Relaxed structures: P4/mmm MnIr(110) on R-3c Al2O3(11-23)

3 cells of MnIr(110) on 1 of Al2O3(11-23), with [1-11] along [01-1-1]; the film is strained by +0.7% and −3.4% in the plane and +1.5% along its normal. The learned potential PET-MAD placed the film on the substrate, for up to three pairs of terminations. DFT then relaxed up to 6 Å on each side of the interface, with the rest of the substrate held and the rest of the film rigid, and the same atoms of each slab alone.

The interface (32 Al, 18 Ir, 18 Mn and 48 O atoms), relaxed in r2SCAN+rVV10:
116
Lattice="5.1145 0 0 2.2049 7.9246 0 0 0 40.32" pbc="T T F"
Al 4.416 0.337 6.575
O 2.74 0.616 6.584
O 3.431 3.357 6.744
O 4.097 5.739 6.769
O 6.19 3.881 6.856
Al 2.481 4.957 6.929
O 6.714 6.601 7.001
O 0.41 1.463 7.082
Al 2.046 2.3 7.069
Al 4.71 4.222 7.76
Al 4.776 6.993 7.783
O 2.776 4.918 8.753
Al 5.369 1.388 8.943
O 2.008 2.165 8.911
O 3.492 7.645 8.891
O 3.901 0.231 9.015
O 5.398 5.72 9.057
Al 2.025 6.515 9.136
O 4.568 3.009 9.229
Al 2.791 3.528 9.898
Al 2.469 0.737 10.127
O 0.639 1.24 10.791
O 1.324 4.016 10.949
O 1.999 6.443 10.949
Al 5.324 5.634 10.95
O 3.206 2.07 11.183
Al 4.996 2.879 11.183
O 3.881 4.497 11.183
O 4.556 7.27 11.352
Al 2.766 7.768 11.99
Al 2.439 5.013 12.223
O 5.763 5.512 12.861
O 4.234 0.361 13.03
Al 3.119 1.978 13.031
O 4.909 2.788 13.03
O 1.676 0.841 13.264
O 3.206 6.339 13.264
Al 4.996 7.148 13.263
O 2.351 3.615 13.433
Al 5.676 4.113 14.071
Al 5.348 1.358 14.303
O 3.558 1.856 14.941
O 4.234 4.63 15.111
Al 3.119 6.247 15.111
O 4.909 7.057 15.111
O 1.001 2.683 15.344
Al 2.791 3.492 15.344
O 1.676 5.11 15.344
O 2.352 7.884 15.514
Al 3.471 0.457 16.151
Al 5.348 5.627 16.384
O 3.558 6.125 17.022
O 2.029 0.974 17.191
Al 0.914 2.592 17.192
O 2.704 3.401 17.191
O 4.586 1.455 17.431
O 6.122 6.956 17.432
Al 2.798 7.77 17.457
O 5.267 4.223 17.586
Al 3.456 4.728 18.228
Al 3.128 1.95 18.475
O 1.359 2.46 19.148
O 2.029 5.253 19.274
Al 6.04 6.885 19.273
O 2.722 7.707 19.324
Al 5.692 4.104 19.446
O 3.886 3.281 19.473
O 4.582 5.746 19.472
O 3.081 0.586 19.715
Al 1.294 1.138 20.482
Al 3.184 6.256 20.554
O 5.482 4.035 21.217
O 6.515 6.727 21.184
Al 3.872 3.192 21.303
O 4.965 1.573 21.536
Al 3.53 0.427 21.636
O 4.006 7.499 21.627
O 2.531 2.021 21.737
O 2.985 4.777 21.807
Al 6.336 5.204 22.14
Mn 5.534 2.022 23.629
Mn 4.01 7.165 23.62
Mn 2.904 4.454 24.02
Ir 2.959 1.683 24.119
Ir 6.666 7.242 24.107
Ir 5.407 4.804 24.328
Mn 1.452 0.624 26.028
Ir 1.465 3.217 25.97
Mn 4.019 3.242 26.066
Ir 3.816 5.968 26.056
Ir 4.032 0.65 26.208
Mn 6.429 5.946 26.261
Mn 5.301 1.977 28.036
Mn 2.635 4.584 28.026
Ir 2.725 1.979 28.061
Ir 5.183 4.601 28.053
Ir 2.526 7.263 28.086
Mn 5.058 7.263 28.078
Mn 1.525 0.645 30.007
Ir 4.082 0.645 30.007
Ir 1.408 3.287 30.007
Mn 3.965 3.287 30.007
Ir 3.847 5.928 30.007
Mn 6.405 5.928 30.007
Ir 2.745 1.966 31.964
Mn 5.302 1.966 31.964
Mn 2.628 4.608 31.964
Ir 5.185 4.608 31.964
Ir 2.51 7.249 31.964
Mn 5.067 7.249 31.964
Mn 1.525 0.645 33.922
Ir 4.082 0.645 33.922
Ir 1.408 3.287 33.922
Mn 3.965 3.287 33.922
Ir 3.847 5.928 33.922
Mn 6.405 5.928 33.922

The slab of R-3c Al2O3(11-23) alone (32 Al and 48 O atoms), relaxed in r2SCAN+rVV10:
80
Lattice="5.1145 0 0 2.2049 7.9246 0 0 0 28.8" pbc="T T F"
Al 4.416 0.337 6.788
O 2.74 0.616 6.797
O 3.431 3.357 6.957
O 4.097 5.739 6.982
O 6.19 3.881 7.068
Al 2.481 4.957 7.142
O 6.714 6.601 7.214
O 0.41 1.463 7.295
Al 2.046 2.3 7.282
Al 4.71 4.222 7.973
Al 4.776 6.993 7.995
O 2.776 4.918 8.966
O 2.008 2.165 9.124
O 3.492 7.645 9.103
O 3.901 0.231 9.228
Al 5.369 1.388 9.155
O 5.398 5.72 9.27
Al 2.025 6.515 9.348
O 4.568 3.009 9.442
Al 2.791 3.528 10.111
Al 2.469 0.737 10.339
O 0.639 1.24 11.004
O 1.324 4.016 11.162
Al 5.324 5.634 11.163
O 1.999 6.443 11.162
O 3.206 2.07 11.396
Al 4.996 2.879 11.395
O 3.881 4.497 11.396
O 4.556 7.27 11.565
Al 2.766 7.768 12.203
Al 2.439 5.013 12.435
O 5.763 5.512 13.073
O 4.234 0.361 13.242
Al 3.119 1.978 13.243
O 4.909 2.788 13.242
O 1.676 0.841 13.476
O 3.206 6.339 13.476
Al 4.996 7.148 13.476
O 2.351 3.615 13.646
Al 5.676 4.113 14.284
Al 5.348 1.358 14.516
O 3.558 1.856 15.154
O 4.234 4.63 15.323
Al 3.119 6.247 15.324
O 4.909 7.057 15.323
O 1.001 2.683 15.557
Al 2.791 3.492 15.556
O 1.676 5.11 15.557
O 2.352 7.884 15.726
Al 3.471 0.457 16.364
Al 5.348 5.627 16.597
O 3.558 6.125 17.235
O 2.029 0.974 17.404
Al 0.914 2.592 17.404
O 2.704 3.401 17.404
O 4.588 1.456 17.635
O 6.142 6.938 17.628
Al 2.806 7.78 17.669
O 5.271 4.229 17.798
Al 3.441 4.737 18.46
Al 3.123 1.946 18.689
O 1.342 2.459 19.358
Al 6.093 6.877 19.45
O 2.724 7.677 19.538
Al 5.655 4.079 19.647
O 2.011 5.239 19.58
O 3.9 3.306 19.679
O 4.626 5.749 19.696
O 3.136 0.552 19.832
Al 1.205 1.244 20.827
Al 3.347 6.401 20.81
Al 3.872 3.17 21.521
O 5.506 4.003 21.504
O 6.525 6.791 21.57
Al 3.433 0.514 21.657
O 4.839 1.586 21.73
O 2.481 2.114 21.84
O 4.027 7.654 21.82
O 3.177 4.855 22.008
Al 1.502 5.131 21.991

The strained slab of P4/mmm MnIr(110) alone (18 Ir and 18 Mn atoms), relaxed in r2SCAN+rVV10:
36
Lattice="5.1145 0 0 2.2049 7.9246 0 0 0 23.04" pbc="T T F"
Mn 5.176 1.764 6.588
Mn 2.501 4.406 6.588
Mn 4.941 7.047 6.588
Ir 2.619 1.764 6.712
Ir 5.059 4.406 6.712
Ir 2.384 7.047 6.712
Mn 1.399 0.444 8.606
Ir 3.956 0.444 8.596
Ir 1.281 3.085 8.596
Mn 3.838 3.085 8.606
Ir 3.721 5.727 8.596
Mn 6.278 5.727 8.606
Mn 5.176 1.764 10.55
Mn 2.501 4.406 10.55
Mn 4.941 7.047 10.55
Ir 2.619 1.764 10.556
Ir 5.058 4.406 10.556
Ir 2.384 7.048 10.556
Mn 1.399 0.444 12.499
Ir 3.956 0.444 12.499
Ir 1.281 3.085 12.499
Mn 3.838 3.085 12.499
Ir 3.721 5.727 12.499
Mn 6.278 5.727 12.499
Ir 2.619 1.764 14.456
Mn 5.176 1.764 14.456
Mn 2.501 4.406 14.456
Ir 5.058 4.406 14.456
Ir 2.384 7.047 14.456
Mn 4.941 7.047 14.456
Mn 1.399 0.444 16.414
Ir 3.956 0.444 16.414
Ir 1.281 3.085 16.414
Mn 3.838 3.085 16.414
Ir 3.721 5.727 16.414
Mn 6.278 5.727 16.414
